Relaxed structures from a DFT study of interstitial H in amorphous In-Ga oxide (In:Ga = 1:5)

They can include metastable forms and reference structures, such as a clean host or a free molecule. Learned potentials proposed many of the starting structures, and made any amorphous part.

A periodic cell (Ga60HIn12O108, charge +1), relaxed in HSE06:
181
Lattice="12.9808 0 0 0 12.9808 0 0 0 12.9808" pbc="T T T"
Ga 1.041 10.469 0.011
O 6.215 9.77 0.126
O 12.807 11.863 0.051
O 10.553 8.326 0.477
Ga 0.701 7.398 0.582
O 8.413 0.719 0.668
O 4.57 2.095 0.73
O 2.529 7.415 0.733
O 0.307 1.715 0.939
O 2.07 3.593 0.872
O 12.271 4.284 0.911
O 9.124 10.842 1.009
Ga 6.013 6.355 1.12
O 7.738 3.825 1.151
Ga 3.909 3.747 1.284
Ga 12.626 0.076 1.422
In 10.733 6.517 1.625
Ga 5.095 0.37 1.721
Ga 7.704 2.054 1.713
In 10.794 2.793 1.665
O 10.891 0.612 1.758
Ga 10.17 9.531 1.803
O 1.448 10.387 1.751
Ga 9.397 12.517 1.789
O 5.211 7.867 1.856
Ga 5.772 9.769 1.923
O 4.9 5.19 2.022
O 7.636 6.337 1.985
O 12.765 6.933 2.062
Ga 0.656 3.439 2.178
Ga 3.389 8.133 2.201
O 5.964 11.698 2.265
O 3.95 9.913 2.369
O 10.13 4.797 2.563
O 3.454 12.972 2.584
O 6.364 1.358 2.721
Ga 2.754 11.243 2.802
Ga 8.138 4.675 2.899
O 11.062 10.704 2.853
O 8.994 2.521 3.016
O 9.898 8.036 3.006
O 0.367 12.586 3.01
O 12.026 2.893 3.323
O 3.712 3.336 3.27
O 7.034 9.572 3.359
O 0.999 4.886 3.452
O 8.668 12.191 3.484
O 1.443 2.256 3.595
In 7.856 7.63 3.646
In 0.012 10.486 3.577
O 2.543 7.537 3.712
Ga 6.999 11.472 3.747
Ga 3.055 1.398 3.806
O 6.568 3.91 3.849
Ga 4.994 4.875 3.84
Ga 0.789 6.869 3.755
H 5.242 7.415 4.013
O 12.698 8.442 4.2
O 1.949 10.543 4.307
In 12.698 1.054 4.357
In 11.268 4.536 4.386
O 8.44 5.74 4.374
O 5.854 6.787 4.417
Ga 6.303 2.203 4.481
Ga 2.323 4.019 4.482
Ga 10.967 8.099 4.631
Ga 9.368 1.944 4.748
O 10.669 0.724 4.872
O 4.675 1.439 4.875
In 10.161 11.6 4.876
O 3.683 5.263 5.091
O 2.665 0.062 5.164
O 10.965 6.388 5.34
O 12.203 11.535 5.301
O 6.212 12.074 5.337
O 10.035 9.457 5.384
O 7.74 1.54 5.456
O 9.764 3.601 5.611
O 1.006 6.316 5.599
Ga 4.445 12.62 5.675
In 2.913 7.13 5.944
O 8.024 7.749 5.922
O 2.445 2.927 6.03
Ga 2.2 10.46 6.099
O 12.256 3.989 6.227
O 0.3 1.206 6.318
In 8.961 5.762 6.319
Ga 6.255 7.247 6.281
O 3.97 10.856 6.263
O 5.941 3.013 6.521
O 8.797 11.358 6.549
O 4.694 8.08 6.632
Ga 8.587 9.434 6.576
Ga 4.139 2.575 6.699
O 1.652 8.802 6.691
Ga 1.958 0.494 6.848
Ga 12.961 5.579 6.895
O 6.761 9.766 6.984
Ga 7.016 11.706 7.048
O 6.864 5.746 7.139
Ga 12.562 11.634 7.063
O 1.402 11.717 7.239
O 4.071 0.713 7.294
Ga 7.529 1.982 7.296
Ga 0.588 2.756 7.347
Ga 10.625 3.404 7.327
Ga 4.914 9.795 7.508
O 9.437 1.948 7.666
O 12.094 9.929 7.75
Ga 0.206 8.48 7.816
Ga 5.94 4.416 8.021
O 1.038 4.455 8.004
O 10.091 5.111 7.995
O 12.234 6.85 8.008
O 7.06 0.362 8.066
O 4.13 3.864 8.112
O 2.809 6.601 8.079
O 11.381 12.473 8.166
O 9.224 9.119 8.328
O 1.773 1.604 8.405
O 11.972 2.645 8.405
O 5.562 11.379 8.36
O 7.196 3.207 8.7
Ga 2.675 4.861 8.651
Ga 10.192 0.738 8.831
O 3.558 9.478 8.877
In 10.447 10.704 8.855
Ga 4.606 12.843 8.857
Ga 10.973 6.125 9.402
Ga 2.778 7.883 9.357
O 0.976 8.443 9.53
O 9.127 12.278 9.501
O 2.963 12.35 9.572
Ga 8.276 8.436 9.694
O 5.739 5.268 9.787
Ga 7.314 12.927 9.938
Ga 1.764 0.71 10.024
O 6.569 7.936 9.957
Ga 11.938 2.843 10.221
O 8.957 6.726 10.196
O 5.444 0.457 10.339
Ga 3.026 10.649 10.254
O 10.524 1.712 10.388
Ga 7.078 2.966 10.495
O 2.806 4.874 10.469
O 0.066 0.508 10.569
O 11.539 4.726 10.556
O 11.411 7.574 10.609
O 11.646 10.514 10.628
Ga 7.133 6.133 10.679
Ga 12.726 8.955 10.819
O 7.918 1.42 10.955
Ga 4.532 4.484 10.964
O 3.474 7.524 11.037
O 5.354 2.884 11.151
O 9.026 9.124 11.233
O 7.239 11.557 11.196
O 7.827 4.448 11.273
O 4.485 10.333 11.288
O 1.525 10.588 11.251
O 0.359 3.151 11.393
Ga 12.086 12.197 11.358
O 2.687 1.446 11.53
In 5.335 8.444 11.605
Ga 9.973 7.583 11.816
Ga 4.577 1.345 11.914
In 9.056 11.012 11.942
Ga 9.485 1.272 11.961
O 10.366 12.603 12.018
Ga 12.624 4.714 12.13
Ga 2.72 6.152 12.084
O 0.836 6.12 12.203
Ga 5.733 11.315 12.195
O 6.333 6.721 12.318
Ga 1.467 2.308 12.628
O 0.145 8.868 12.63
Ga 8.874 4.394 12.743
O 4.075 5.026 12.67
O 9.968 2.894 12.751
O 9.874 5.926 12.772
O 4.991 12.778 12.926

A periodic cell (Ga60HIn12O108, charge -1), relaxed in r2SCAN:
181
Lattice="12.9808 0 0 0 12.9808 0 0 0 12.9808" pbc="T T T"
O 6.439 9.872 0.08
Ga 1.068 10.452 0.051
O 12.723 11.752 0.133
O 10.601 8.345 0.502
O 8.389 0.697 0.608
Ga 0.648 7.359 0.629
O 4.554 2.129 0.76
O 2.461 7.313 0.802
O 0.273 1.661 0.91
O 2.017 3.571 0.922
O 7.79 3.834 1.048
O 12.283 4.215 1.015
Ga 5.938 6.207 1.047
O 9.115 10.838 1.027
O 5.151 7.905 1.294
Ga 12.62 0.038 1.437
Ga 3.838 3.747 1.402
Ga 7.681 2.059 1.636
Ga 5.062 0.408 1.68
In 10.807 2.754 1.668
In 10.723 6.52 1.663
O 10.879 0.578 1.771
Ga 10.16 9.533 1.831
Ga 5.824 9.793 1.837
O 1.511 10.323 1.787
Ga 9.363 12.534 1.771
O 7.571 6.312 1.908
O 12.74 6.923 2.139
Ga 0.635 3.387 2.226
O 4.791 5.267 2.152
Ga 3.458 8.021 2.193
O 5.947 11.728 2.2
O 4.043 9.806 2.444
O 10.106 4.78 2.558
O 3.458 12.914 2.588
O 6.352 1.381 2.686
Ga 2.832 11.154 2.834
Ga 8.15 4.663 2.856
O 11.069 10.691 2.884
O 8.97 2.498 2.951
O 9.846 8.035 3.01
O 0.366 12.532 3.017
O 3.624 3.219 3.266
O 7.055 9.603 3.262
O 11.981 2.84 3.373
O 0.985 4.856 3.518
O 8.638 12.227 3.455
O 1.365 2.164 3.597
In 7.737 7.612 3.618
In 0.044 10.466 3.6
O 2.57 7.495 3.721
Ga 6.97 11.502 3.707
Ga 3.014 1.375 3.775
O 6.548 3.957 3.777
Ga 0.805 6.857 3.806
Ga 5.178 5.224 3.967
O 12.713 8.441 4.25
O 8.424 5.744 4.328
O 1.996 10.492 4.345
In 12.69 0.991 4.394
Ga 6.246 2.265 4.438
In 11.333 4.546 4.377
O 5.811 6.932 4.387
Ga 2.387 4.037 4.492
Ga 10.954 8.104 4.622
Ga 9.356 1.941 4.691
In 10.169 11.6 4.831
O 10.643 0.706 4.873
O 4.65 1.433 4.866
O 3.74 5.239 5.147
O 2.624 0.046 5.171
O 10.959 6.395 5.311
O 12.231 11.556 5.321
O 6.159 12.061 5.297
O 7.709 1.572 5.387
O 10.069 9.489 5.37
O 9.797 3.58 5.541
O 1.044 6.317 5.658
Ga 4.412 12.626 5.662
O 8.017 7.797 5.874
O 2.411 2.948 6.046
In 2.967 7.136 5.976
O 12.311 4.004 6.235
Ga 6.223 7.274 6.18
Ga 2.202 10.444 6.15
In 8.937 5.782 6.283
O 3.961 10.877 6.343
O 0.289 1.189 6.357
O 8.712 11.4 6.399
O 5.929 3.046 6.461
Ga 8.572 9.484 6.508
Ga 4.128 2.594 6.676
O 1.663 8.789 6.745
O 4.698 8.083 6.753
Ga 1.936 0.461 6.883
Ga 0.028 5.572 6.974
O 6.742 9.802 7.017
Ga 6.982 11.729 7.026
O 6.843 5.766 7.069
Ga 12.529 11.565 7.107
Ga 7.523 2.015 7.228
O 4.038 0.728 7.281
Ga 0.624 2.764 7.344
Ga 10.643 3.378 7.264
O 1.381 11.687 7.292
O 9.435 1.927 7.598
Ga 4.915 9.807 7.586
O 12.059 9.877 7.781
O 10.08 5.06 7.894
Ga 0.208 8.459 7.867
O 6.998 0.409 7.99
Ga 5.942 4.452 7.999
O 12.206 6.846 8.034
O 4.145 3.862 8.104
O 1.066 4.44 8.097
O 2.804 6.597 8.146
O 9.22 9.179 8.215
O 11.388 12.414 8.239
O 1.77 1.583 8.438
O 11.977 2.613 8.365
O 5.56 11.413 8.434
O 7.201 3.22 8.656
Ga 2.722 4.85 8.739
Ga 10.187 0.72 8.776
Ga 4.6 12.905 8.855
O 3.568 9.478 8.963
In 10.437 10.644 9.035
Ga 10.802 6.139 9.355
Ga 2.791 7.87 9.444
O 9.06 12.315 9.416
O 0.977 8.43 9.594
Ga 8.281 8.513 9.601
O 3.002 12.361 9.626
O 5.84 5.311 9.735
O 8.944 6.746 9.756
Ga 7.294 0.037 9.87
Ga 1.784 0.713 10.077
Ga 11.911 2.896 10.175
O 6.642 8.028 10.181
O 5.434 0.676 10.272
O 10.538 1.694 10.328
Ga 3.062 10.659 10.334
O 11.423 4.727 10.446
Ga 7.135 3.056 10.472
O 2.947 4.89 10.545
Ga 7.268 6.188 10.602
O 11.827 10.51 10.62
O 0.108 0.539 10.706
O 11.327 7.55 10.662
O 7.934 1.473 10.921
Ga 12.671 8.851 10.863
O 9.308 9.397 10.886
O 3.425 7.496 11.145
O 7.15 11.643 11.111
O 8.05 4.515 11.17
Ga 4.734 4.742 11.153
O 5.487 3.066 11.307
O 1.589 10.758 11.346
O 0.221 3.26 11.444
Ga 12.131 12.166 11.403
O 2.687 1.575 11.522
O 4.438 10.254 11.464
Ga 9.519 1.247 11.886
Ga 4.588 1.495 11.898
Ga 9.881 7.68 11.87
In 5.305 8.35 11.857
In 8.887 11.044 11.986
O 10.346 12.552 11.959
Ga 2.599 6.07 12.136
Ga 12.29 4.794 12.196
O 0.698 6.084 12.239
O 6.096 6.334 12.169
H 8.391 7.31 12.23
Ga 5.706 11.351 12.175
Ga 1.376 2.384 12.599
O 0.203 8.845 12.641
O 10.048 2.832 12.709
Ga 9.03 4.385 12.688
O 10.36 5.705 12.718
O 3.964 5.003 12.829
O 4.981 12.851 12.859

A periodic cell (Ga60HIn12O108, charge -1), relaxed in HSE06:
181
Lattice="12.9808 0 0 0 12.9808 0 0 0 12.9808" pbc="T T T"
Ga 1.063 10.45 0.05
O 6.347 9.833 0.103
O 12.746 11.772 0.116
O 10.607 8.348 0.514
O 8.406 0.707 0.62
Ga 0.668 7.356 0.625
O 4.567 2.112 0.744
O 2.481 7.336 0.8
O 0.308 1.649 0.912
O 2.044 3.57 0.905
O 12.305 4.188 1.008
O 9.127 10.843 1.002
O 7.815 3.832 1.076
Ga 5.957 6.26 1.074
Ga 12.63 0.042 1.436
Ga 3.864 3.731 1.379
O 5.166 7.897 1.489
Ga 5.066 0.396 1.693
Ga 7.705 2.061 1.656
In 10.824 2.754 1.676
In 10.726 6.532 1.67
O 10.889 0.584 1.758
Ga 10.147 9.535 1.833
O 1.477 10.362 1.79
Ga 9.376 12.531 1.769
O 7.588 6.312 1.941
Ga 5.791 9.771 1.876
O 4.834 5.221 2.114
O 12.747 6.902 2.12
Ga 0.663 3.411 2.223
Ga 3.443 8.047 2.224
O 5.944 11.72 2.216
O 3.998 9.843 2.437
O 10.112 4.79 2.552
O 3.457 12.93 2.6
O 6.358 1.386 2.681
Ga 2.799 11.184 2.836
Ga 8.153 4.672 2.868
O 11.054 10.69 2.882
O 8.992 2.491 2.967
O 9.837 8.035 3.007
O 0.33 12.546 3.037
O 3.638 3.214 3.252
O 7.049 9.599 3.285
O 11.985 2.875 3.38
O 8.642 12.211 3.447
O 1.042 4.869 3.49
O 1.37 2.175 3.582
In 7.737 7.606 3.637
In 0.021 10.475 3.606
O 2.547 7.518 3.735
Ga 6.972 11.492 3.712
Ga 3.02 1.393 3.782
O 6.562 3.954 3.8
Ga 0.795 6.853 3.795
Ga 5.181 5.214 3.94
O 12.689 8.439 4.211
O 8.457 5.741 4.346
O 1.963 10.525 4.346
In 12.678 1.035 4.374
Ga 6.257 2.255 4.433
In 11.256 4.541 4.389
O 5.84 6.897 4.399
Ga 2.413 4.044 4.475
Ga 10.942 8.102 4.618
Ga 9.349 1.922 4.705
In 10.158 11.593 4.833
O 10.645 0.697 4.86
O 4.663 1.445 4.875
O 3.742 5.262 5.116
O 2.639 0.067 5.175
O 10.962 6.396 5.316
O 12.197 11.517 5.333
O 6.156 12.064 5.298
O 7.704 1.569 5.403
O 10.042 9.477 5.362
O 9.773 3.558 5.56
O 1.025 6.33 5.644
Ga 4.415 12.638 5.67
O 8.007 7.781 5.898
O 2.44 2.952 6.022
In 2.946 7.142 5.959
Ga 2.188 10.454 6.143
O 12.276 4.008 6.225
Ga 6.211 7.255 6.187
O 0.287 1.217 6.327
In 8.918 5.792 6.306
O 3.947 10.882 6.326
O 8.707 11.393 6.397
O 5.94 3.039 6.5
Ga 8.561 9.478 6.512
Ga 4.138 2.592 6.68
O 4.684 8.081 6.723
O 1.645 8.799 6.734
Ga 1.921 0.477 6.861
Ga 12.972 5.58 6.937
O 6.731 9.801 6.989
Ga 6.978 11.724 7.018
O 6.835 5.766 7.1
Ga 12.515 11.556 7.106
O 4.053 0.733 7.288
Ga 7.516 2.005 7.251
Ga 0.602 2.773 7.333
Ga 10.626 3.379 7.274
O 1.362 11.706 7.266
O 9.429 1.923 7.62
Ga 4.906 9.805 7.551
O 12.06 9.875 7.798
O 10.073 5.067 7.892
Ga 0.202 8.454 7.864
O 7.017 0.392 8.015
Ga 5.947 4.442 8.019
O 1.058 4.452 8.04
O 12.201 6.844 8.029
O 4.142 3.879 8.103
O 2.799 6.609 8.126
O 9.21 9.193 8.222
O 11.365 12.408 8.226
O 1.762 1.592 8.412
O 11.973 2.635 8.368
O 5.555 11.403 8.402
O 7.205 3.219 8.681
Ga 2.699 4.863 8.695
Ga 10.177 0.712 8.794
Ga 4.605 12.887 8.849
O 3.554 9.48 8.935
In 10.442 10.641 9.029
Ga 10.806 6.135 9.366
Ga 2.781 7.878 9.423
O 9.07 12.301 9.453
O 0.97 8.424 9.586
Ga 8.314 8.481 9.609
O 2.992 12.364 9.602
O 5.829 5.286 9.786
O 8.951 6.721 9.778
Ga 7.297 0.023 9.9
Ga 1.786 0.723 10.052
O 6.655 8.012 10.13
Ga 11.907 2.901 10.177
O 5.435 0.602 10.294
O 10.539 1.7 10.332
Ga 3.065 10.666 10.308
Ga 7.138 3.058 10.494
O 11.436 4.731 10.457
O 2.888 4.885 10.507
O 11.823 10.514 10.621
O 0.115 0.522 10.665
Ga 7.246 6.191 10.651
O 11.336 7.553 10.664
O 7.94 1.476 10.929
Ga 12.677 8.858 10.862
O 9.313 9.387 10.895
Ga 4.643 4.628 11.073
O 3.435 7.503 11.116
O 8.011 4.519 11.23
O 7.182 11.653 11.175
O 5.455 3.002 11.257
O 0.22 3.244 11.445
O 4.489 10.276 11.369
O 1.616 10.718 11.351
Ga 12.142 12.174 11.394
O 2.684 1.566 11.508
In 5.323 8.383 11.767
Ga 9.524 1.258 11.899
Ga 4.578 1.444 11.903
Ga 9.904 7.678 11.883
In 8.949 11.059 11.959
O 10.369 12.574 11.962
Ga 2.63 6.093 12.128
Ga 12.318 4.788 12.202
O 0.728 6.074 12.25
O 6.156 6.49 12.234
H 8.415 7.306 12.234
Ga 5.714 11.34 12.195
Ga 1.385 2.38 12.598
O 0.207 8.839 12.64
O 10.049 2.837 12.727
Ga 9.042 4.393 12.715
O 10.378 5.702 12.739
O 3.998 5.003 12.765
O 4.955 12.819 12.881

A periodic cell (Ga60HIn12O108, charge -1), relaxed in r2SCAN:
181
Lattice="12.9808 0 0 0 12.9808 0 0 0 12.9808" pbc="T T T"
O 12.868 11.822 0.049
O 6.388 9.872 0.113
Ga 0.93 10.292 0.08
Ga 0.295 7.218 0.434
O 9.833 8.286 0.39
O 8.372 0.696 0.698
O 2.193 7.516 0.673
O 4.623 2.102 0.787
O 0.456 1.625 0.943
O 2.133 3.608 0.904
O 12.334 4.098 0.928
Ga 5.571 6.253 0.921
O 9.053 10.887 1.049
H 7.759 7.01 1.067
O 4.862 7.955 1.236
O 7.601 3.824 1.309
Ga 12.677 0.039 1.418
In 10.448 6.343 1.445
Ga 3.885 3.616 1.551
Ga 5.046 0.361 1.732
Ga 7.602 2.012 1.714
In 10.785 2.773 1.663
O 10.93 0.574 1.765
O 7.271 6.641 1.82
Ga 9.995 9.466 1.798
Ga 5.704 9.76 1.843
O 1.454 10.212 1.791
Ga 9.397 12.537 1.816
O 12.579 6.863 2.11
Ga 3.168 8.226 2.074
Ga 0.652 3.298 2.183
O 4.778 5.152 2.18
O 5.917 11.704 2.211
O 3.941 9.908 2.455
O 3.408 12.94 2.594
O 10.171 4.675 2.687
O 6.312 1.302 2.799
O 11.022 10.596 2.804
Ga 2.694 11.228 2.84
O 9.768 7.95 2.953
O 0.402 12.456 2.99
O 8.912 2.456 3.072
Ga 8.225 4.351 3.071
O 11.989 2.727 3.348
O 6.966 9.583 3.262
O 3.633 3.136 3.358
O 0.918 4.766 3.491
O 8.64 12.187 3.495
O 1.371 2.129 3.646
O 2.476 7.491 3.618
In 12.948 10.376 3.578
Ga 0.724 6.837 3.678
In 7.674 7.634 3.673
Ga 6.953 11.474 3.696
Ga 3.011 1.33 3.858
O 6.519 3.872 3.953
Ga 5.174 5.16 3.996
O 8.327 5.726 4.242
O 12.657 8.388 4.263
O 1.915 10.476 4.328
In 12.687 0.914 4.387
In 11.491 4.505 4.358
O 5.778 6.864 4.432
Ga 2.335 3.987 4.516
Ga 10.887 8.025 4.526
Ga 6.25 2.167 4.552
Ga 9.386 1.919 4.809
O 10.646 0.66 4.91
In 10.136 11.548 4.873
O 4.642 1.378 4.972
O 3.696 5.202 5.121
O 2.639 12.95 5.198
O 10.902 6.339 5.27
O 9.988 9.42 5.294
O 12.208 11.524 5.285
O 6.21 12.052 5.322
O 7.74 1.527 5.489
O 1.069 6.247 5.542
O 9.815 3.609 5.585
Ga 4.442 12.563 5.711
In 2.977 7.124 5.843
O 8.004 7.715 5.895
O 2.42 2.898 6.084
Ga 2.21 10.417 6.11
O 12.338 3.952 6.247
In 8.978 5.731 6.203
Ga 6.22 7.165 6.225
O 3.984 10.803 6.281
O 0.298 1.114 6.362
Ga 8.59 9.399 6.549
O 8.807 11.338 6.546
O 5.938 2.957 6.579
O 4.708 8.026 6.747
O 1.701 8.738 6.651
Ga 4.128 2.523 6.754
Ga 1.951 0.402 6.902
Ga 0.165 5.503 6.911
O 6.777 9.783 6.973
Ga 7.037 11.702 7.043
O 6.885 5.676 7.102
Ga 12.533 11.565 7.075
O 4.02 0.64 7.346
Ga 7.541 1.988 7.325
Ga 0.618 2.695 7.349
Ga 10.643 3.427 7.328
O 1.389 11.628 7.29
Ga 4.959 9.761 7.533
O 9.457 1.949 7.656
O 12.079 9.856 7.717
Ga 0.235 8.437 7.76
O 12.323 6.791 7.897
O 7.054 0.359 8.049
O 10.085 5.141 7.956
O 1.085 4.372 8.1
Ga 5.969 4.4 8.067
O 2.838 6.51 8.052
O 4.168 3.801 8.18
O 9.281 9.009 8.229
O 11.373 12.405 8.19
O 1.783 1.547 8.439
O 11.974 2.588 8.382
O 5.568 11.37 8.392
Ga 2.726 4.806 8.745
Ga 10.22 0.717 8.818
O 7.229 3.197 8.756
O 3.623 9.461 8.899
Ga 4.571 12.794 8.919
In 10.451 10.6 8.99
Ga 11.084 6.171 9.285
Ga 2.88 7.822 9.299
O 1.099 8.412 9.425
O 9.121 12.301 9.495
Ga 8.377 8.485 9.704
O 2.942 12.282 9.698
O 5.849 5.328 9.802
Ga 7.326 12.973 9.907
O 6.682 8.011 10.024
Ga 1.79 0.72 10.084
Ga 11.94 2.883 10.194
O 11.527 7.812 10.23
O 5.428 0.564 10.318
Ga 3.038 10.546 10.31
O 10.54 1.714 10.385
O 11.515 4.745 10.417
O 9.102 6.839 10.403
O 11.915 10.648 10.515
Ga 7.156 3.028 10.573
O 2.915 4.848 10.556
O 0.103 0.584 10.673
Ga 7.276 6.171 10.73
Ga 12.945 9.086 10.72
O 9.437 9.474 10.86
O 7.911 1.421 10.988
Ga 4.651 4.628 11.045
O 3.549 7.541 11.011
O 7.174 11.584 11.13
O 5.436 2.999 11.289
O 7.937 4.486 11.344
O 1.56 10.259 11.329
O 0.295 3.232 11.411
O 4.461 10.311 11.407
Ga 12.086 12.255 11.392
O 2.723 1.551 11.519
Ga 10.366 7.756 11.682
In 5.389 8.443 11.726
Ga 4.6 1.428 11.914
Ga 9.5 1.309 11.958
In 8.938 11.062 12.006
Ga 12.464 4.834 12.136
O 0.927 6.02 12.097
O 10.358 12.612 12.05
Ga 2.72 6.296 12.162
Ga 5.722 11.366 12.201
O 6.482 6.739 12.318
Ga 1.453 2.415 12.59
O 11.502 6.452 12.605
O 12.8 8.858 12.617
O 4.237 5.323 12.736
O 9.851 2.909 12.81
O 4.948 12.822 12.905
Ga 8.859 4.588 12.968

A periodic cell (Ga60HIn12O108, charge -1), relaxed in HSE06:
181
Lattice="12.9808 0 0 0 12.9808 0 0 0 12.9808" pbc="T T T"
Ga 8.863 4.579 0.005
O 12.864 11.83 0.045
O 6.331 9.854 0.12
Ga 0.927 10.302 0.073
Ga 0.302 7.219 0.436
O 9.872 8.276 0.39
O 8.375 0.697 0.704
O 2.198 7.538 0.674
O 4.622 2.087 0.788
O 0.461 1.614 0.95
O 2.14 3.585 0.911
O 12.345 4.078 0.931
Ga 5.563 6.257 0.925
O 9.073 10.885 1.016
H 7.764 6.969 1.069
O 7.618 3.808 1.325
O 4.868 7.933 1.317
Ga 12.664 0.039 1.421
In 10.453 6.335 1.437
Ga 3.884 3.587 1.563
Ga 5.043 0.349 1.739
Ga 7.617 2.004 1.731
In 10.791 2.776 1.671
O 10.919 0.579 1.754
O 7.269 6.617 1.82
Ga 9.992 9.462 1.789
O 1.425 10.26 1.787
Ga 9.395 12.527 1.809
Ga 5.683 9.74 1.857
O 12.584 6.85 2.104
Ga 3.171 8.212 2.09
Ga 0.659 3.3 2.192
O 4.789 5.119 2.165
O 5.903 11.69 2.223
O 3.914 9.908 2.44
O 3.406 12.939 2.607
O 10.178 4.674 2.69
O 6.314 1.298 2.795
O 11.016 10.583 2.797
Ga 2.685 11.228 2.833
O 9.753 7.95 2.945
O 0.352 12.473 3.009
O 8.917 2.458 3.09
Ga 8.229 4.345 3.08
O 6.95 9.565 3.265
O 11.987 2.739 3.356
O 3.633 3.123 3.365
O 0.932 4.763 3.495
O 8.637 12.152 3.481
O 1.37 2.125 3.643
O 2.463 7.501 3.627
In 12.932 10.391 3.58
Ga 0.716 6.842 3.676
In 7.669 7.617 3.664
Ga 6.946 11.454 3.697
Ga 3.007 1.328 3.871
O 6.518 3.864 3.96
Ga 5.174 5.15 3.982
O 8.332 5.718 4.248
O 12.639 8.394 4.234
O 1.893 10.502 4.323
In 12.672 0.938 4.385
In 11.466 4.501 4.368
O 5.794 6.842 4.426
Ga 2.344 3.989 4.511
Ga 10.875 8.03 4.512
Ga 6.257 2.157 4.552
Ga 9.387 1.916 4.823
O 10.639 0.65 4.898
In 10.123 11.54 4.872
O 4.651 1.377 4.977
O 3.69 5.217 5.098
O 2.649 12.96 5.211
O 10.893 6.343 5.259
O 9.976 9.414 5.294
O 12.176 11.496 5.297
O 6.205 12.042 5.322
O 7.743 1.528 5.499
O 1.065 6.268 5.534
O 9.818 3.604 5.598
Ga 4.445 12.569 5.724
In 2.971 7.13 5.835
O 7.999 7.712 5.892
O 2.438 2.897 6.071
Ga 2.201 10.429 6.099
O 12.334 3.967 6.243
In 8.98 5.745 6.203
Ga 6.218 7.155 6.215
O 0.298 1.136 6.346
O 3.973 10.806 6.271
O 8.793 11.329 6.531
O 5.949 2.946 6.594
O 1.696 8.751 6.642
Ga 8.583 9.394 6.551
O 4.705 8.025 6.717
Ga 4.138 2.521 6.753
Ga 1.937 0.409 6.894
Ga 0.177 5.504 6.894
O 6.771 9.778 6.977
Ga 7.032 11.696 7.039
O 6.889 5.677 7.101
Ga 12.515 11.55 7.077
Ga 7.54 1.98 7.338
Ga 0.619 2.703 7.344
Ga 10.642 3.437 7.337
O 1.369 11.638 7.27
O 4.028 0.649 7.351
Ga 4.95 9.761 7.512
O 9.46 1.953 7.669
O 12.08 9.85 7.739
Ga 0.245 8.443 7.76
O 12.352 6.789 7.894
O 10.098 5.16 7.951
O 2.838 6.529 8.045
O 7.073 0.347 8.062
O 1.11 4.378 8.067
Ga 5.984 4.398 8.069
O 4.179 3.824 8.158
O 9.265 9.03 8.24
O 11.354 12.395 8.186
O 1.778 1.545 8.428
O 11.984 2.618 8.381
O 5.558 11.377 8.365
Ga 2.741 4.823 8.726
Ga 10.21 0.71 8.826
O 7.23 3.192 8.768
O 3.618 9.466 8.888
Ga 4.578 12.797 8.917
In 10.451 10.596 8.997
Ga 11.136 6.164 9.272
Ga 2.877 7.833 9.295
O 1.096 8.417 9.429
O 9.124 12.295 9.516
Ga 8.386 8.482 9.719
O 2.946 12.289 9.688
O 5.864 5.318 9.815
Ga 7.327 12.977 9.925
O 6.689 8.013 10.023
Ga 1.797 0.725 10.076
Ga 11.945 2.887 10.194
O 11.522 7.801 10.229
O 5.431 0.557 10.322
Ga 3.04 10.556 10.301
O 10.548 1.72 10.38
O 11.542 4.75 10.414
O 9.081 6.847 10.443
O 2.925 4.874 10.532
O 11.913 10.651 10.517
Ga 7.144 3.037 10.583
O 0.113 0.572 10.655
Ga 12.942 9.091 10.718
Ga 7.272 6.175 10.756
O 9.441 9.479 10.864
O 7.919 1.435 10.986
Ga 4.646 4.631 11.044
O 3.548 7.565 11.007
O 7.185 11.604 11.167
O 5.419 2.995 11.285
O 1.568 10.273 11.327
O 0.292 3.22 11.42
O 7.917 4.486 11.377
O 4.487 10.325 11.36
Ga 12.095 12.26 11.389
O 2.718 1.547 11.52
Ga 10.367 7.728 11.683
In 5.398 8.459 11.683
Ga 4.594 1.421 11.92
Ga 9.506 1.321 11.957
In 8.97 11.085 11.98
O 10.37 12.631 12.04
Ga 12.483 4.828 12.146
O 0.947 6.008 12.123
Ga 2.731 6.324 12.164
Ga 5.721 11.362 12.213
O 6.462 6.767 12.324
Ga 1.449 2.403 12.599
O 11.52 6.441 12.606
O 12.822 8.854 12.605
O 4.235 5.347 12.721
O 9.858 2.906 12.823
O 4.943 12.816 12.911
